Relaxed structures: amorphous Zr47Ni28P25

A learned potential made each cell by melting and quenching, and DFT then relaxed it at 0 K.

A cell of the glass, with its volume free (Ni27P24Zr45), relaxed in r2SCAN:
96
Lattice="11.689 0 0 0 11.689 0 0 0 11.689" pbc="T T T"
P 1.488 7.51 0.304
Ni 10.327 4.791 0.616
Zr 10.549 7.274 0.558
P 5.083 7.778 0.659
P 9.761 1.093 0.773
Zr 8.198 3.286 0.802
Zr 4.624 0.609 1.007
Zr 0.565 2.581 1.037
Zr 7.425 6.455 0.997
Ni 7.385 0.709 1.172
P 2.472 4.508 1.199
Zr 8.927 10.041 1.186
Ni 5.601 2.918 1.455
Ni 0.756 9.199 1.585
Ni 3.206 7.727 1.729
Ni 2.016 11.439 1.687
Ni 4.413 9.93 1.824
P 6.464 10.768 2.233
Zr 4.84 5.282 2.324
Ni 10.981 11.214 2.339
Zr 1.367 6.209 2.816
P 8.755 7.81 2.79
Ni 7.283 3.998 2.971
Zr 3.141 2.883 3.067
Zr 9.898 5.189 3.136
Zr 5.963 8.277 3.144
Zr 9.469 1.689 3.277
P 0.019 3.137 3.485
Ni 3.551 0.37 3.606
Zr 2.52 9.474 3.565
Zr 6.197 1.624 3.65
Zr 11.029 8.741 3.739
Ni 7.173 6.138 3.834
Zr 1.022 0.719 3.919
Ni 3.747 7.152 4.083
Zr 8.271 10.469 4.173
Ni 5.292 10.621 4.208
P 3.374 5.046 4.7
Ni 5.334 3.948 4.962
P 11.445 6.366 5.048
Ni 10.314 2.871 5.399
Zr 8.011 4.129 5.366
Zr 8.782 7.223 5.433
Ni 8.22 1.074 5.47
P 4.404 8.894 5.505
Zr 1.073 4.03 5.597
Ni 6.678 8.949 5.676
P 0.676 9.654 5.722
Zr 3.776 2.072 6.114
Zr 10.698 0.172 6.154
Zr 5.558 6.48 6.178
Zr 2.082 7.219 6.15
P 6.421 2.326 6.297
Ni 9.283 9.58 6.253
P 1.25 1.487 6.399
Zr 2.791 10.871 6.443
Zr 6.192 11.349 6.479
Ni 11.128 7.929 6.706
Ni 3.599 4.629 6.863
Zr 10.534 5.342 7.382
Zr 8.808 2.335 7.632
Ni 11.434 2.665 7.641
P 7.735 5.787 7.555
Ni 8.787 11.223 7.962
Zr 7.972 8.514 8.179
Zr 4.589 8.938 8.197
P 3.751 6.346 8.281
Zr 11.36 9.846 8.329
Zr 5.815 3.915 8.509
P 3.562 2.692 8.584
Zr 1.684 4.442 8.791
P 10.557 0.671 8.876
P 2.399 10.227 8.895
P 6.631 10.665 8.857
Zr 1.502 1.095 8.963
Zr 1.383 7.48 9.198
Ni 10.325 7.599 9.41
Zr 4.491 0.317 9.456
Zr 6.054 6.913 9.733
P 7.925 2.951 9.894
P 11.164 5.606 9.939
Zr 8.554 5.416 10.05
Zr 10.608 2.977 10.235
Ni 9.526 9.768 10.334
Zr 8.249 0.472 10.35
P 8.369 7.988 10.787
Ni 0.154 8.976 10.836
Ni 6.151 2.18 10.911
Zr 3.557 6.134 10.996
Zr 3.593 3.075 11.143
P 5.898 4.589 11.307
Zr 6.364 9.723 11.268
P 2.356 0.769 11.424
Zr 2.987 9.668 11.366
Zr 11.607 11.379 11.381
Ni 0.951 5.269 11.492

A cell of the glass, with its volume free (Ni27P24Zr46), relaxed in r2SCAN:
97
Lattice="11.7725 0 0 0 11.7725 0 0 0 11.7725" pbc="T T T"
Ni 1.151 5.938 0.133
Zr 11.564 3.16 0.223
P 5.011 3.934 0.31
Zr 7.891 4.242 0.394
Ni 5.047 6.091 0.39
Ni 2.035 9.897 0.422
Zr 8.562 1.212 0.47
Zr 7.472 7.162 0.463
P 9.514 8.927 0.702
Ni 11.083 0.609 0.91
Zr 6.964 9.957 1.183
P 1.424 7.827 1.461
Zr 5.348 1.842 1.684
Zr 10.909 6.469 1.691
P 5.274 7.767 1.75
Zr 2.709 4.558 1.766
Zr 1.918 1.102 1.994
Ni 9.326 10.993 1.99
Zr 11.741 10.076 2.086
Ni 9.365 3.958 2.512
P 5.161 11.155 2.516
Ni 0.067 3.912 2.556
P 8.459 6.026 2.578
P 7.73 2.539 2.748
Zr 3.348 9.347 2.664
Zr 5.96 4.888 2.789
Zr 10.509 1.707 3.137
Ni 6.899 7.399 3.34
Zr 9.19 8.614 3.344
P 3.88 2.975 3.575
Zr 7.464 0.119 3.696
Ni 4.537 7.032 3.65
P 0.956 5.47 3.791
P 1.601 10.645 4.002
P 9.924 11.037 4.123
Ni 6.013 2.557 4.203
Zr 1.066 7.919 4.34
Zr 3.908 0.378 4.489
Zr 1.481 2.986 4.609
Zr 10.187 5.429 4.599
Zr 5.941 9.414 4.743
Ni 0.672 0.59 4.875
Zr 3.277 5.33 5.04
P 3.608 8.004 5.31
Ni 11.511 10.048 5.325
Ni 8.168 7.71 5.441
Zr 8.15 2.434 5.642
P 10.425 7.988 5.618
Ni 10.021 0.678 5.766
Ni 11.112 2.769 5.765
Zr 6.197 6.172 5.86
Ni 6.223 0.421 5.959
Ni 0.703 5.328 6.081
Zr 4.595 2.796 6.223
P 2.347 1.245 6.426
P 8.508 4.791 6.358
Zr 2.519 10.145 6.439
Zr 8.932 10.176 6.481
Ni 4.842 8.706 6.999
P 7.077 8.439 7.224
Zr 0.059 0.458 7.557
P 4.43 5.126 7.585
Zr 2.002 3.676 7.659
Zr 9.261 6.765 7.683
Zr 2.709 7.173 7.689
P 6.296 1.682 7.84
Zr 11.735 8.738 7.791
Zr 10.542 3.594 8.015
P 0.172 5.898 8.117
Zr 6.158 10.778 8.175
Zr 7.377 4.01 8.453
Zr 3.473 0.66 8.641
Zr 8.695 0.681 8.688
Ni 4.619 3.256 8.847
P 3.996 9.502 8.941
Zr 5.685 7.183 9.093
Ni 10.808 10.579 9.218
Ni 1.862 9.777 9.408
P 0.826 2.246 9.533
Ni 1.266 6.906 9.738
Zr 8.528 9.024 9.671
Ni 0.893 4.452 9.932
P 7.916 6.177 9.921
Ni 10.636 1.277 10.145
P 9.148 2.987 10.237
Zr 3.407 5.2 10.173
Ni 6.068 4.837 10.389
Zr 10.395 5.735 10.382
Zr 6.095 1.922 10.457
Ni 5.856 9.352 10.503
P 7.214 11.212 10.605
Zr 0.964 11.751 10.892
Zr 11.736 8.668 10.998
Zr 3.01 2.39 11.131
Zr 3.4 8.001 11.291
Ni 9.68 10.816 11.305
Zr 4.192 11.224 11.466

A cell of the glass, with its volume free (Ni29P26Zr48), relaxed in r2SCAN:
103
Lattice="12.0323 0 0 0 12.0323 0 0 0 12.0323" pbc="T T T"
Zr 11.339 7.495 0.138
Ni 1.71 0.619 0.232
Zr 4.926 6.475 0.342
P 2.959 8.419 0.534
Zr 11.254 0.561 0.663
Zr 8.819 2.987 0.676
Ni 3.901 1.154 0.932
Ni 0.912 4.912 1.049
P 11.544 3.083 1.145
P 8.956 8.769 1.069
P 7.151 5.048 1.224
Ni 10.943 9.92 1.272
Ni 3.031 10.753 1.363
P 3.111 5.006 1.547
Ni 4.764 8.915 1.61
Zr 8.65 11.482 1.567
Zr 5.309 3.264 1.756
Zr 2.021 2.57 2.016
Ni 0.699 11.33 2.34
P 7.258 1.61 2.378
P 0.265 6.608 2.409
Zr 5.467 11.757 2.372
Zr 7.246 7.191 2.626
Ni 7.109 9.68 2.58
Zr 1.629 8.751 2.694
Zr 10.589 4.787 2.818
Ni 4.17 6.404 2.987
Zr 10.375 8.282 3.324
Ni 10.497 11.356 3.28
Ni 9.112 1.693 3.544
Zr 7.643 4.162 3.652
Ni 4.17 1.843 3.758
Zr 11.679 1.502 3.862
Zr 1.824 5.226 3.922
Zr 2.653 11.881 3.883
Zr 4.862 9.24 4.123
P 9.141 6.195 4.374
P 5.537 6.766 4.65
Zr 7.699 11.313 4.613
Ni 1.963 2.696 4.793
Zr 4.609 4.239 4.845
P 11.903 3.869 4.892
P 2.395 9.403 5.004
Ni 9.594 9.911 5.028
Zr 6.529 1.895 5.129
Ni 4.964 11.801 5.244
Zr 0.068 10.545 5.283
Ni 9.986 0.297 5.494
Zr 7.745 7.952 5.68
Zr 9.571 3.087 5.92
Zr 3.212 7.081 5.949
P 1.228 0.777 6.009
Zr 11.327 6.102 6.222
P 10.787 8.573 6.269
P 6.101 10.093 6.259
P 7.151 4.133 6.39
Zr 3.647 1.698 6.569
Ni 3.075 4.439 6.746
Ni 5.863 5.954 6.656
P 8.348 0.715 6.94
Zr 3.19 10.484 7.155
Zr 0.795 3.334 7.265
Zr 8.855 10.107 7.521
Ni 5.391 3.475 7.552
Ni 9.707 7.486 7.811
Ni 1.536 6.197 7.854
Zr 5.929 0.018 7.986
Zr 10.934 0.698 7.999
Ni 1.567 0.859 8.172
Zr 5.698 8.466 8.157
Ni 10.433 3.508 8.349
Zr 7.984 5.751 8.365
P 2.99 7.911 8.372
Zr 7.812 2.61 8.615
Zr 0.342 8.631 8.559
Ni 3.055 2.922 8.827
Zr 4.327 5.646 8.91
Ni 8.462 0.196 9.244
P 1.545 10.829 9.192
P 5.134 2.315 9.443
P 1.862 4.651 9.378
Zr 11.34 5.636 9.379
Ni 8.018 8.333 9.511
P 7.195 10.408 9.604
P 10.137 7.918 9.873
Ni 0.175 0.175 10.238
Zr 3.215 0.555 10.175
Ni 10.267 1.949 10.166
P 6.387 6.962 10.245
P 9.221 4.196 10.263
Zr 3.708 9.394 10.326
Zr 0.63 2.769 10.71
Zr 6.504 4.259 10.81
Zr 9.759 10.329 10.772
Zr 1.944 6.523 11.167
P 8.948 0.743 11.344
Zr 6.384 1.067 11.413
Zr 3.512 3.601 11.382
Zr 8.604 6.518 11.65
Zr 0.996 10.12 11.761
Ni 10.801 4.781 11.862
Zr 6.654 9.328 11.909
P 4.671 11.201 11.929

A cell of the glass, with its volume free (Ni27P24Zr46), relaxed in r2SCAN:
97
Lattice="11.732 0 0 0 11.732 0 0 0 11.732" pbc="T T T"
Ni 8.421 4.582 0.094
Zr 9.497 10.549 0.077
Zr 6.143 11.658 0.091
Zr 2.789 8.006 0.398
P 3.779 10.404 0.522
Zr 8.345 2.05 0.713
Zr 5.416 3.563 0.806
P 9.869 6.114 1.026
Zr 0.948 10.689 1.082
P 1.09 1.667 1.206
P 7.551 9.127 1.297
Ni 10.627 0.947 1.503
P 3.276 5.462 1.471
Zr 10.872 3.503 1.607
Zr 0.628 5.962 1.771
Zr 3.562 0.891 1.86
Zr 7.173 6.49 1.934
Ni 4.791 7.145 1.86
Ni 6.33 1.344 2.362
Zr 10.083 8.458 2.374
Ni 7.955 3.833 2.51
P 1.067 8.432 2.458
Zr 5.198 9.517 2.672
P 10.615 11.043 2.842
Zr 2.263 3.658 2.966
Ni 5.001 5.002 3.044
Zr 7.878 11.112 2.999
P 4.805 2.672 3.304
Zr 3.063 7.028 3.724
Ni 7.743 8.439 3.667
Zr 9.41 1.906 3.814
Zr 9.495 5.696 3.848
Zr 0.702 1.097 3.867
Ni 0.006 4.238 4.007
P 7 4.896 4.208
Ni 5.57 7.162 4.35
Zr 1.952 10.155 4.333
Ni 6.898 2.637 4.421
Ni 3.161 2.062 4.668
Zr 0.084 7.478 4.818
Zr 5.083 0.337 4.865
P 4.354 9.098 5.119
P 9.253 8.135 5.231
Zr 10.223 10.577 5.32
Ni 7.741 0.482 5.369
Zr 4.705 4.17 5.487
Ni 1.899 5.628 5.546
P 11.313 5.175 5.933
P 2.545 0.501 5.961
P 10.761 1.42 6.014
Ni 2.315 8.224 6.119
Zr 6.943 9.599 6.106
Zr 7.251 6.496 6.235
Zr 1.129 3.076 6.345
Zr 8.916 3.555 6.377
P 6.551 2.188 6.566
Ni 9.812 6.52 6.738
P 0.511 9.321 6.671
Zr 4.234 7.018 6.892
P 2.916 4.695 7.3
Ni 6.064 0.257 7.377
Zr 3.909 10.42 7.407
Ni 6.269 4.234 7.49
Zr 0.611 0.008 7.614
Zr 8.899 0.583 7.694
Zr 3.689 2.047 7.824
Ni 10.733 4.626 8.041
Zr 0.97 6.539 8.036
Ni 10.957 2.307 8.133
Zr 10.115 9.164 8.264
P 7.536 7.942 8.422
Ni 5.448 8.445 8.488
Zr 8.112 5.275 8.935
Ni 1.569 4.21 8.969
P 10.311 6.733 9.031
Zr 1.883 9.114 8.995
P 1.308 2.099 9.076
Zr 7.076 10.366 9.227
P 4.955 0.285 9.349
Zr 4.529 4.902 9.293
Zr 6.693 2.305 9.356
Ni 3.654 7.421 9.592
Ni 9.217 2.956 9.726
Ni 4.29 9.975 10.077
P 0.022 10.591 10.183
P 8.42 0.617 10.313
Zr 2.51 0.213 10.411
Ni 4.447 2.161 10.649
Zr 11.045 4.805 10.582
Zr 11.134 1.379 10.683
Ni 1.814 6.103 10.655
Zr 8.614 7.6 10.93
P 6.617 5.672 11.065
Zr 11.532 8.028 11.131
Zr 5.699 8.245 11.259
Zr 2.223 3.562 11.434
Ni 4.427 5.946 11.482

A cell of the glass, with its volume free (Ni29P26Zr48), relaxed in r2SCAN:
103
Lattice="11.9965 0 0 0 11.9965 0 0 0 11.9965" pbc="T T T"
P 3.855 7.683 0.127
P 8.996 8.633 0.308
P 9.151 4.789 0.383
Zr 11.137 10.354 0.72
Ni 8.716 2.584 0.809
Zr 6.347 8.298 0.764
P 1.057 5.326 0.907
Zr 8.038 11.325 0.896
Ni 6.663 4.759 0.984
Zr 10.893 6.841 1.006
Zr 3.905 5.233 1.217
P 3.749 2.587 1.323
Ni 4.983 11.471 1.261
Ni 10.405 0.844 1.411
Zr 11.211 3.488 1.531
Ni 8.301 6.558 1.455
Zr 6.276 1.856 1.572
Zr 1.786 0.816 1.671
Zr 1.771 7.753 1.877
P 1.412 10.292 1.888
Ni 4.213 7.829 2.337
P 9.685 11.242 2.913
Ni 4.2 1.136 3.008
Ni 5.349 3.768 2.993
Ni 8.38 1.188 3.065
Zr 8.363 3.941 3.088
Zr 8.957 8.642 3.109
Ni 10.132 5.819 3.234
Zr 6.162 6.23 3.338
P 6.123 8.829 3.301
Zr 3.561 10.321 3.302
P 0.975 2.639 3.431
P 11.716 7.541 3.476
Zr 6.498 11.266 3.564
Zr 0.735 5.151 3.741
Ni 3.468 5.877 3.834
Zr 10.903 1.358 4.048
Zr 11.859 10.122 4.025
Zr 3.27 3.34 4.472
P 8.4 6.3 4.491
Ni 4.581 8.111 4.675
Zr 1.699 0.548 4.884
Zr 6.272 1.905 4.974
Ni 10.411 3.929 5.025
Ni 4.173 0.135 5.162
P 5.636 4.369 5.211
Zr 2.023 7.652 5.186
P 8.803 2.329 5.285
P 9.937 9.19 5.647
Zr 8.887 11.551 5.575
Zr 10.585 6.612 5.748
Ni 0.701 3.074 5.762
Zr 7.246 8.48 5.768
P 1.71 10.102 5.944
Ni 2.177 5.219 6.151
Ni 6.377 11.421 6.229
Zr 4.757 6.451 6.49
Zr 4.336 9.808 6.524
Zr 7.964 4.656 6.559
Ni 3.018 2.018 6.708
Ni 11.941 8.751 6.674
P 4.913 0.9 7.062
P 0.987 1.383 7.306
Ni 2.589 11.665 7.308
Zr 10.499 2.032 7.358
Ni 11.074 4.553 7.429
Zr 11.72 11.086 7.487
Zr 4.837 3.554 7.611
Zr 0.52 6.662 7.977
P 7.325 6.871 7.959
P 6.621 10.034 7.97
Zr 9.133 8.733 8.066
P 9.298 11.578 8.127
Ni 3.052 6.489 8.26
Zr 7.24 1.144 8.413
Zr 1.576 3.794 8.372
Ni 9.617 6.157 8.469
Zr 2.121 9.211 8.587
P 7.041 3.784 8.829
Ni 5.773 5.662 8.955
Zr 4.594 11.521 9.267
Zr 5.088 8.262 9.59
P 3.529 2.459 9.701
Zr 1.587 0.656 9.796
Ni 3.639 4.772 9.93
Ni 11.641 2.665 10.118
Zr 9.146 3.366 10.089
P 0.393 10.472 10.224
Zr 11.056 8.317 10.299
Zr 7.843 10.149 10.288
Zr 10.203 0.277 10.364
Zr 11.256 5.226 10.36
Zr 8.018 6.547 10.623
Zr 2.003 6.658 10.696
Zr 5.65 3.324 10.938
P 7.928 1.348 11.12
Ni 6.052 0.48 11.162
Ni 5.303 6.173 11.253
P 5.522 10.373 11.456
Ni 3.716 1.079 11.555
Zr 1.936 3.303 11.568
Zr 2.822 10.094 11.704
P 11.954 1.46 11.94

A cell of the glass, with its volume free (Ni27P24Zr46), relaxed in r2SCAN:
97
Lattice="11.7697 0 0 0 11.7697 0 0 0 11.7697" pbc="T T T"
Zr 11.724 9.798 0.025
Zr 6.893 9.748 0.082
Zr 7.762 0.891 0.312
Zr 3.524 9.815 0.402
Ni 10.689 0.422 0.611
Zr 1.736 4.971 0.605
P 2.75 2.536 0.975
P 5.299 7.815 1.003
Ni 0.121 7.114 1.135
Ni 1.395 11.731 1.103
Zr 5.165 5.053 1.193
P 9.218 10.649 1.162
Ni 5.026 2.005 1.319
P 5.329 11.546 1.321
Ni 9.782 2.59 1.369
P 7.943 5.774 1.457
Zr 9.515 8.104 1.561
Zr 0.387 2.233 2.137
Zr 10.422 4.972 2.113
Zr 7.463 3.289 2.322
Zr 3.046 7.219 2.383
P 2.055 10.054 2.616
Ni 8.928 0.779 2.689
Zr 3.264 0.739 2.883
Ni 7.879 10.288 2.891
Ni 0.801 5.937 3.124
Zr 6.975 7.526 3.115
Zr 11.056 11.144 3.138
Zr 4.828 9.816 3.242
P 4.972 2.991 3.325
Zr 2.471 4.007 3.577
Zr 0.284 8.379 3.635
Zr 6.44 0.609 3.814
Ni 7.85 5.195 4.011
Ni 9.479 8.931 4.117
Zr 9.799 2.461 4.361
Ni 11.731 4.112 4.467
Ni 0.992 1.778 4.608
Zr 5.121 5.329 4.72
Ni 3.076 8.306 4.704
Ni 6.663 3.047 4.781
Zr 9.914 6.449 4.862
P 5.216 7.965 5.106
Ni 7.05 9.364 5.093
Zr 1.763 11.119 5.061
P 4.297 11.583 5.255
Zr 8.753 11.175 5.463
P 11.167 0.575 5.67
Zr 4.08 2.361 5.781
Zr 1.163 6.154 5.758
P 8.936 8.514 6.233
P 7.518 1.621 6.252
P 1.708 8.817 6.317
Zr 8.269 4.147 6.386
P 10.873 4.586 6.501
P 3.202 4.745 6.453
Zr 7.048 6.796 6.709
Ni 3.601 9.993 6.727
Zr 11.133 9.802 6.762
Ni 9.603 1.581 7.03
Ni 5.759 9.015 7.095
Zr 1.259 3.142 7.196
Zr 3.751 7.255 7.224
Zr 5.919 11.581 7.379
Ni 0.147 0.819 7.69
Ni 0.607 7.528 7.777
Zr 2.738 0.24 8.034
Zr 9.811 6.683 8.072
Zr 5.286 4.731 8.17
P 4.639 2.065 8.338
Zr 7.994 9.255 8.553
Ni 2.398 5.506 8.684
P 7.868 4.941 8.809
Zr 7.28 2.247 8.935
Zr 10.385 3.459 8.861
P 5.704 7.707 8.9
Zr 2.078 8.993 9.231
Ni 4.546 9.728 9.205
P 0.403 10.99 9.228
Zr 9.762 0.141 9.315
Ni 10.933 9.117 9.284
P 1.12 4.007 9.786
P 7.141 11.415 9.766
Zr 0.232 6.561 10.133
Zr 3.7 3.451 10.418
Ni 2.313 11.235 10.486
Zr 4.755 0.513 10.598
P 9.493 8.222 10.59
Zr 3.959 6.828 10.653
Zr 0.819 1.546 10.753
Zr 7.25 6.922 10.836
Ni 9.812 2.035 10.855
Zr 8.435 4.116 11.277
P 6.119 2.924 11.434
Ni 11.212 4.008 11.471
Ni 9.916 6.201 11.497
P 1.827 7.835 11.716
